Relaxed structures from a DFT study of an adlayer of OH on Ni(111)

They can include metastable forms and reference structures, such as a clean host or a free molecule. Learned potentials proposed many of the starting structures, and made any amorphous part.

A slab (H12Ni64O12, net moment 45.5 μB), relaxed in rev-vdW-DF2 with the first 32 atoms held:
88
Lattice="9.8909 0 0 -4.9455 8.5658 0 0 0 22.5" pbc="T T F"
Ni 0 0 6
Ni 2.473 0 6
Ni 4.946 0 6
Ni 7.418 0 6
Ni -1.236 2.141 6
Ni 1.236 2.141 6
Ni 3.709 2.141 6
Ni 6.182 2.141 6
Ni -2.473 4.283 6
Ni 0 4.283 6
Ni 2.473 4.283 6
Ni 4.946 4.283 6
Ni -3.709 6.424 6
Ni -1.236 6.424 6
Ni 1.236 6.424 6
Ni 3.709 6.424 6
Ni 0 1.428 8.019
Ni 2.473 1.428 8.019
Ni 4.946 1.428 8.019
Ni 7.418 1.428 8.019
Ni -1.236 3.569 8.019
Ni 1.236 3.569 8.019
Ni 3.709 3.569 8.019
Ni 6.182 3.569 8.019
Ni -2.473 5.71 8.019
Ni 0 5.71 8.019
Ni 2.473 5.71 8.019
Ni 4.946 5.71 8.019
Ni -3.709 7.852 8.019
Ni -1.236 7.852 8.019
Ni 1.236 7.852 8.019
Ni 3.709 7.852 8.019
Ni 1.231 0.693 9.999
Ni 8.649 0.727 10.026
Ni 2.485 2.84 9.99
Ni 0.006 2.877 10.021
Ni 1.231 5.01 10.026
Ni 3.704 4.976 9.999
Ni 4.958 7.123 9.99
Ni 2.478 7.16 10.021
Ni 3.698 0.697 10.082
Ni 6.181 0.716 10.087
Ni 4.947 2.84 10.069
Ni 7.424 2.864 10.052
Ni -1.237 5 10.087
Ni 6.171 4.98 10.082
Ni -2.471 7.122 10.069
Ni 0.006 7.147 10.052
Ni 1.22 2.108 11.922
Ni 3.693 6.39 11.922
Ni -1.144 2.16 12.045
Ni 2.455 4.264 11.976
Ni 1.329 6.443 12.045
Ni 4.928 8.546 11.977
Ni 4.943 0 12.137
Ni 3.718 2.104 12.11
Ni 6.258 2.199 12.12
Ni 4.868 4.226 12.098
Ni 0.101 4.264 12.139
Ni 7.415 4.283 12.137
Ni 6.191 6.388 12.111
Ni -1.16 6.482 12.12
Ni -2.55 8.509 12.098
Ni 2.573 8.547 12.139
O 6.227 0.746 13.357
O 2.262 1.484 13.366
O -1.192 5.029 13.357
O 4.736 5.767 13.366
O 1.41 3.999 13.578
O 3.883 8.282 13.578
O 4.147 3.169 13.651
O 6.682 3.358 13.697
O -3.271 7.452 13.651
O -0.736 7.641 13.697
H 8.908 0.64 14.004
H 2.576 2.148 14.029
O -0.945 2.204 13.993
H 1.491 4.923 14.003
H 5.046 6.432 14.03
O 1.527 6.488 13.993
H 7.534 2.95 14.065
H 5.053 3.115 14.057
H 0.116 7.233 14.065
H -2.365 7.399 14.057
H -0.107 2.642 14.244
H 2.366 6.926 14.244
H 6.181 0.77 14.331
H -1.237 5.053 14.332

A slab (H13Ni64O13, net moment 43.4 μB), relaxed in rev-vdW-DF2 with the first 32 atoms held:
90
Lattice="9.8909 0 0 -4.9455 8.5658 0 0 0 22.5" pbc="T T F"
Ni 0 0 6
Ni 2.473 0 6
Ni 4.946 0 6
Ni 7.418 0 6
Ni -1.236 2.141 6
Ni 1.236 2.141 6
Ni 3.709 2.141 6
Ni 6.182 2.141 6
Ni -2.473 4.283 6
Ni 0 4.283 6
Ni 2.473 4.283 6
Ni 4.946 4.283 6
Ni -3.709 6.424 6
Ni -1.236 6.424 6
Ni 1.236 6.424 6
Ni 3.709 6.424 6
Ni 0 1.428 8.019
Ni 2.473 1.428 8.019
Ni 4.946 1.428 8.019
Ni 7.418 1.428 8.019
Ni -1.236 3.569 8.019
Ni 1.236 3.569 8.019
Ni 3.709 3.569 8.019
Ni 6.182 3.569 8.019
Ni -2.473 5.71 8.019
Ni 0 5.71 8.019
Ni 2.473 5.71 8.019
Ni 4.946 5.71 8.019
Ni -3.709 7.852 8.019
Ni -1.236 7.852 8.019
Ni 1.236 7.852 8.019
Ni 3.709 7.852 8.019
Ni 1.221 0.702 10.026
Ni 3.715 0.704 10.004
Ni -1.207 5.004 10.027
Ni 1.264 4.989 10.008
Ni 6.159 4.957 10.042
Ni -2.457 7.1 10.027
Ni 4.958 7.137 9.988
Ni 2.478 7.166 9.969
Ni 6.162 0.729 10.064
Ni 8.656 0.728 10.08
Ni -0.005 2.841 10.064
Ni 7.429 2.85 10.058
Ni 2.446 2.853 10.072
Ni 4.931 2.864 10.074
Ni 3.703 4.957 10.059
Ni -0.012 7.145 10.066
Ni 1.325 6.439 11.94
Ni 3.713 6.448 11.904
Ni 6.18 6.419 11.949
Ni 7.406 0.044 12.04
Ni 3.646 2.155 12.009
Ni -2.388 4.341 11.975
Ni 0.122 4.307 11.985
Ni -2.496 8.468 11.959
Ni 6.235 2.276 12.078
Ni 0.005 8.481 12.138
Ni 4.912 8.473 12.086
Ni 1.177 2.104 12.152
Ni -1.234 2.198 12.239
Ni -1.17 6.404 12.27
Ni 4.899 4.345 12.364
Ni 2.427 4.289 12.875
O 2.464 1.271 13.134
O 4.974 1.526 13.276
O 2.58 6.104 13.265
O 7.336 2.602 13.602
O -1.843 5.195 13.586
O 0.022 2.03 13.684
O 5.604 5.742 13.655
O -0.124 7.303 13.695
O 0.714 4.378 13.838
H 4.695 2.13 14.023
O 3.921 3.708 14.02
H -2.739 5.458 13.951
H 5.151 6.576 14.011
O 4.748 8.092 14.012
O 7.275 0.042 14.091
H 7.238 1.752 14.113
H 0.112 2.946 14.092
H 0.521 5.27 14.2
H 3.308 8.243 14.236
H 1.644 7.935 14.307
H 0.113 0.4 14.352
H -0.8 7.648 14.36
H 4.15 4.439 14.629
H 2.677 0.478 14.738
O -1.945 8.372 15.389
H -2.714 7.799 15.553

A slab (H13Ni64O13, net moment 42.1 μB), relaxed in rev-vdW-DF2 with the first 32 atoms held:
90
Lattice="9.8909 0 0 -4.9455 8.5658 0 0 0 22.5" pbc="T T F"
Ni 0 0 6
Ni 2.473 0 6
Ni 4.946 0 6
Ni 7.418 0 6
Ni -1.236 2.141 6
Ni 1.236 2.141 6
Ni 3.709 2.141 6
Ni 6.182 2.141 6
Ni -2.473 4.283 6
Ni 0 4.283 6
Ni 2.473 4.283 6
Ni 4.946 4.283 6
Ni -3.709 6.424 6
Ni -1.236 6.424 6
Ni 1.236 6.424 6
Ni 3.709 6.424 6
Ni 0 1.428 8.019
Ni 2.473 1.428 8.019
Ni 4.946 1.428 8.019
Ni 7.418 1.428 8.019
Ni -1.236 3.569 8.019
Ni 1.236 3.569 8.019
Ni 3.709 3.569 8.019
Ni 6.182 3.569 8.019
Ni -2.473 5.71 8.019
Ni 0 5.71 8.019
Ni 2.473 5.71 8.019
Ni 4.946 5.71 8.019
Ni -3.709 7.852 8.019
Ni -1.236 7.852 8.019
Ni 1.236 7.852 8.019
Ni 3.709 7.852 8.019
Ni 1.215 0.686 9.997
Ni 3.72 0.718 9.992
Ni 6.176 0.74 10.03
Ni 8.67 0.739 10.032
Ni 2.46 2.828 10.047
Ni 1.217 4.999 10.041
Ni 3.694 5.008 10.017
Ni -2.461 7.116 9.991
Ni 0.025 7.137 9.998
Ni 2.509 7.139 10.015
Ni 4.941 7.099 10.046
Ni -0.01 2.872 10.071
Ni 4.937 2.866 10.057
Ni 7.412 2.853 10.124
Ni -1.241 4.975 10.142
Ni 6.203 4.971 10.053
Ni 7.43 0.03 11.926
Ni -2.491 8.519 11.929
Ni 4.997 0.004 12.008
Ni 2.481 4.3 11.959
Ni 4.885 4.387 11.979
Ni -3.665 6.446 11.983
Ni -1.161 6.517 11.996
Ni 1.332 6.501 11.996
Ni 4.884 8.45 12.027
Ni 1.125 2.033 12.051
Ni 3.716 2.155 12.106
Ni -1.257 2.204 12.191
Ni 6.11 2.21 12.197
Ni 0.098 4.409 12.255
Ni -2.443 4.45 12.599
Ni 3.681 6.433 12.849
O 2.436 1.353 13.076
O 7.363 2.718 13.374
O -0.713 7.65 13.503
O 0.01 1.974 13.634
O 1.582 4.092 13.611
O 4.827 2.127 13.656
O 4.375 4.82 13.782
O -3.255 5.844 13.751
O 1.981 6.648 13.777
O 4.667 7.841 13.84
O -0.94 4.796 13.852
H 0.452 2.777 14.024
H 4.702 3.044 14.024
H 1.649 4.961 14.09
H -1.442 8.005 14.094
H 5.206 5.215 14.173
H -2.472 6.176 14.238
H 1.892 7.523 14.247
H 4.076 8.46 14.314
H -0.964 4.014 14.442
H 7.144 1.353 14.622
H -3.615 8.036 14.829
O 6.818 0.517 15.035
H 5.849 0.648 14.993
H 2.229 0.675 15.133
O -2.755 8.274 15.259

A slab (H13Ni64O13, net moment 45.1 μB), relaxed in rev-vdW-DF2 with the first 32 atoms held:
90
Lattice="9.8909 0 0 -4.9455 8.5658 0 0 0 22.5" pbc="T T F"
Ni 0 0 6
Ni 2.473 0 6
Ni 4.946 0 6
Ni 7.418 0 6
Ni -1.236 2.141 6
Ni 1.236 2.141 6
Ni 3.709 2.141 6
Ni 6.182 2.141 6
Ni -2.473 4.283 6
Ni 0 4.283 6
Ni 2.473 4.283 6
Ni 4.946 4.283 6
Ni -3.709 6.424 6
Ni -1.236 6.424 6
Ni 1.236 6.424 6
Ni 3.709 6.424 6
Ni 0 1.428 8.019
Ni 2.473 1.428 8.019
Ni 4.946 1.428 8.019
Ni 7.418 1.428 8.019
Ni -1.236 3.569 8.019
Ni 1.236 3.569 8.019
Ni 3.709 3.569 8.019
Ni 6.182 3.569 8.019
Ni -2.473 5.71 8.019
Ni 0 5.71 8.019
Ni 2.473 5.71 8.019
Ni 4.946 5.71 8.019
Ni -3.709 7.852 8.019
Ni -1.236 7.852 8.019
Ni 1.236 7.852 8.019
Ni 3.709 7.852 8.019
Ni 1.255 0.705 10.004
Ni 3.705 0.721 10.024
Ni 6.179 0.736 10.026
Ni 8.635 0.722 10.002
Ni 0.015 2.835 10.027
Ni 6.168 4.948 10.025
Ni -1.244 4.98 10.05
Ni -2.439 7.125 9.984
Ni 0.011 7.116 10.041
Ni 4.92 7.127 9.983
Ni 2.474 2.854 10.101
Ni 4.916 2.857 10.094
Ni 7.406 2.861 10.061
Ni 1.264 5.002 10.052
Ni 3.696 4.993 10.097
Ni 2.478 7.152 10.076
Ni -3.67 6.452 11.84
Ni 4.949 8.514 11.911
Ni -1.246 2.174 12.03
Ni 0.043 4.278 11.964
Ni -2.474 8.458 12.027
Ni -0.005 8.555 11.956
Ni 7.412 0.073 12.084
Ni 1.272 2.081 12.118
Ni 6.138 2.205 12.106
Ni 3.671 2.057 12.165
Ni -2.443 4.305 12.168
Ni 2.436 4.281 12.24
Ni 4.928 4.363 12.226
Ni -1.225 6.372 12.155
Ni 1.306 6.479 12.159
Ni 3.72 6.521 12.182
O -0.066 1.251 13.221
O 5.201 5.997 13.223
O -0.008 7.268 13.248
O 7.458 2.726 13.425
O 4.993 1.634 13.585
O 0.902 4.192 13.621
O 2.386 1.948 13.696
O -1.968 5.411 13.675
O 2.536 6.378 13.709
O 3.782 4.014 13.794
H 7.45 1.838 13.977
H -2.792 5.826 14.011
O 7.305 0.331 14.131
H 4.793 2.435 14.131
H 2.517 2.816 14.149
H 0.888 5.047 14.102
H 2.475 7.31 14.089
O -2.5 8.118 14.123
H -0.049 1.023 14.235
H 3.717 4.896 14.226
H 6.344 0.387 14.324
H 2.464 0.564 14.271
H -1.585 7.793 14.289
H 8.677 0.133 15.323
H 5.164 8.05 15.439
O 9.623 0.322 15.561

A slab (H13Ni64O13, net moment 46.1 μB), relaxed in rev-vdW-DF2 with the first 32 atoms held:
90
Lattice="9.8909 0 0 -4.9455 8.5658 0 0 0 22.5" pbc="T T F"
Ni 0 0 6
Ni 2.473 0 6
Ni 4.946 0 6
Ni 7.418 0 6
Ni -1.236 2.141 6
Ni 1.236 2.141 6
Ni 3.709 2.141 6
Ni 6.182 2.141 6
Ni -2.473 4.283 6
Ni 0 4.283 6
Ni 2.473 4.283 6
Ni 4.946 4.283 6
Ni -3.709 6.424 6
Ni -1.236 6.424 6
Ni 1.236 6.424 6
Ni 3.709 6.424 6
Ni 0 1.428 8.019
Ni 2.473 1.428 8.019
Ni 4.946 1.428 8.019
Ni 7.418 1.428 8.019
Ni -1.236 3.569 8.019
Ni 1.236 3.569 8.019
Ni 3.709 3.569 8.019
Ni 6.182 3.569 8.019
Ni -2.473 5.71 8.019
Ni 0 5.71 8.019
Ni 2.473 5.71 8.019
Ni 4.946 5.71 8.019
Ni -3.709 7.852 8.019
Ni -1.236 7.852 8.019
Ni 1.236 7.852 8.019
Ni 3.709 7.852 8.019
Ni 1.221 0.688 10.019
Ni 3.728 0.702 10.012
Ni 2.471 2.835 10.039
Ni 7.404 2.84 10.011
Ni -1.195 4.972 9.961
Ni 6.133 4.996 10.029
Ni -2.479 7.113 9.977
Ni 0.042 7.146 10.026
Ni 2.469 7.151 10.046
Ni 6.182 0.728 10.073
Ni 8.67 0.703 10.088
Ni 0.006 2.838 10.06
Ni 4.934 2.858 10.082
Ni 1.252 4.988 10.101
Ni 3.69 4.971 10.06
Ni 4.948 7.137 10.091
Ni -2.445 4.352 11.863
Ni -1.181 6.385 11.867
Ni -2.449 8.495 11.923
Ni 1.269 2.059 12.025
Ni 3.664 2.07 12.041
Ni 3.673 6.413 11.982
Ni 7.427 0.022 12.09
Ni 8.538 2.229 12.066
Ni 6.223 2.27 12.123
Ni -3.601 6.426 12.127
Ni 0.013 8.456 12.119
Ni 2.431 4.208 12.156
Ni 0.004 4.285 12.172
Ni 4.971 4.358 12.22
Ni 1.26 6.428 12.238
Ni 4.91 8.394 12.336
O -0.082 1.512 13.23
O 4.985 1.428 13.277
O -1.375 4.896 13.39
O -2.475 7.468 13.489
O 2.428 1.655 13.561
O 7.395 2.628 13.648
O 3.757 3.844 13.625
O 5.8 5.348 13.623
O 2.702 6.194 13.62
O 1.128 4.013 13.709
O 0.2 7.276 13.691
H 2.473 2.53 14.021
H -1.742 4.163 13.963
H -0.711 7.031 13.985
H 2.691 7.115 14.031
O 7.389 0.124 14.079
H 7.402 1.703 14.076
H 3.596 4.693 14.106
H 5.268 6.084 14.081
H -3.229 7.753 14.092
H 0.147 1.611 14.175
H 4.68 1.619 14.186
H 1.204 4.869 14.184
O 5.022 7.708 14.202
H 1.519 8.467 14.329
H 4.236 8.095 14.64
